Relaxed structures: MgSnAt4

Sheets with different numbers of (100) layers were taken from layered MgSnAt4, stacked as in the bulk. Indices refer to the conventional cell of the ordered crystal (C2/m). On the hexagonal axes of the simpler crystal in which Mg and Sn aren't told apart, (100) is of the type {0001}. Each sheet stands free in vacuum, and its atoms and in-plane lattice relaxed.

MgSnAt4 (C2/m), relaxed in rVV10 (our DFT code):
{"group": "C2/m", "cell": {"a": 16.042, "b": 4.455, "c": 7.87, "beta": 118.51}, "sites": [["At", "4i", 0.1291, 0.5, 0.2772], ["At", "4i", 0.1334, 0, 0.8214], ["Mg", "2a", 0, 0, 0], ["Sn", "2d", 0, 0.5, 0.5]]}

MgSnAt4 (C2/m), relaxed in r2SCAN+D3(BJ) (our DFT code):
{"group": "C2/m", "cell": {"a": 16.191, "b": 4.403, "c": 7.791, "beta": 117.91}, "sites": [["At", "4i", 0.1246, 0.5, 0.2731], ["At", "4i", 0.1296, 0, 0.8165], ["Mg", "2a", 0, 0, 0], ["Sn", "2d", 0, 0.5, 0.5]]}

MgSnAt4 (C2/m), relaxed in LDA (CP2K):
{"group": "C2/m", "cell": {"a": 15.818, "b": 4.363, "c": 7.664, "beta": 118.44}, "sites": [["At", "4i", 0.1287, 0.5, 0.2787], ["At", "4i", 0.1333, 0, 0.8179], ["Mg", "2a", 0, 0, 0], ["Sn", "2d", 0, 0.5, 0.5]]}

A sheet of MgSnAt4 (C2/m), 1 layer, relaxed in HSE06+D3 (VASP):
6
Lattice="7.787 0 0 0 4.4073 0 0 0 16.7532" pbc="T T F"
At 2.407 0 6.521
At 6.62 2.204 6.618
Mg 0 0 8.377
Sn 3.894 2.204 8.377
At 1.167 2.204 10.136
At 5.38 0 10.232

A sheet of MgSnAt4 (C2/m), 1 layer, relaxed in rVV10 (our DFT code):
6
Lattice="7.8783 0 0 0 4.4197 0 0 0 16.7532" pbc="T T F"
At 2.423 0 6.468
At 6.689 2.21 6.577
Mg 0 0 8.377
Sn 3.939 2.21 8.377
At 1.189 2.21 10.176
At 5.455 0 10.285

A sheet of MgSnAt4 (C2/m), 1 layer, relaxed in r2SCAN+D3(BJ) (our DFT code):
6
Lattice="7.7981 0 0 0 4.4043 0 0 0 16.7532" pbc="T T F"
At 2.415 0 6.505
At 6.62 2.202 6.603
Mg 0 0 8.377
Sn 3.899 2.202 8.377
At 5.383 0 10.248
At 1.178 2.202 10.15

A sheet of MgSnAt4 (C2/m), 1 layer, relaxed in LDA (CP2K):
6
Lattice="7.6506 0 0 0 4.3382 0 0 0 16.7532" pbc="T T F"
At 2.388 0 6.509
At 6.49 2.169 6.596
Mg 0 0 8.377
Sn 3.825 2.169 8.377
At 5.263 0 10.244
At 1.161 2.169 10.157

A sheet of MgSnAt4 (C2/m), 2 layers, relaxed in HSE06+D3 (VASP):
12
Lattice="7.7996 0 0 0 4.3979 0 0 0 23.7927" pbc="T T F"
At 2.397 0 6.391
At 6.622 2.199 6.494
Sn 3.895 2.199 8.245
Mg 0 0 8.255
At 1.176 2.199 10.017
At 5.386 0 10.094
At 6.409 2.199 13.699
At 2.819 0 13.776
Sn 0.1 0 15.548
Mg 3.995 2.199 15.538
At 5.173 0 17.299
At 1.598 2.199 17.402

A sheet of MgSnAt4 (C2/m), 2 layers, relaxed in rVV10 (our DFT code):
12
Lattice="7.8663 0 0 0 4.443 0 0 0 23.7927" pbc="T T F"
At 2.413 0 6.449
At 6.693 2.222 6.571
Sn 3.928 2.222 8.344
Mg 0.01 0 8.375
At 5.427 0 10.243
At 1.199 2.222 10.191
At 6.468 2.222 13.55
At 2.83 0 13.602
Sn 0.101 0 15.448
Mg 4.019 2.222 15.418
At 5.203 0 17.222
At 1.616 2.222 17.344

A sheet of MgSnAt4 (C2/m), 2 layers, relaxed in r2SCAN+D3(BJ) (our DFT code):
12
Lattice="7.7952 0 0 0 4.4016 0 0 0 23.7927" pbc="T T F"
At 2.403 0 6.438
At 6.615 2.201 6.545
Mg 0.002 0 8.32
Sn 3.892 2.201 8.302
At 1.184 2.201 10.101
At 5.371 0 10.166
At 6.417 2.201 13.627
At 2.809 0 13.692
Sn 0.1 0 15.491
Mg 3.991 2.201 15.473
At 5.173 0 17.248
At 1.589 2.201 17.355

A sheet of MgSnAt4 (C2/m), 2 layers, relaxed in LDA (CP2K):
12
Lattice="7.66 0 0 0 4.3515 0 0 0 23.7927" pbc="T T F"
At 2.388 0 6.556
At 6.521 2.176 6.661
Mg 0.016 0 8.449
Sn 3.837 2.176 8.406
At 1.19 2.176 10.227
At 5.261 0 10.276
At 6.323 2.176 13.516
At 2.734 0 13.565
Mg 3.907 2.176 15.344
Sn 0.086 0 15.387
At 5.063 0 17.131
At 1.536 2.176 17.237
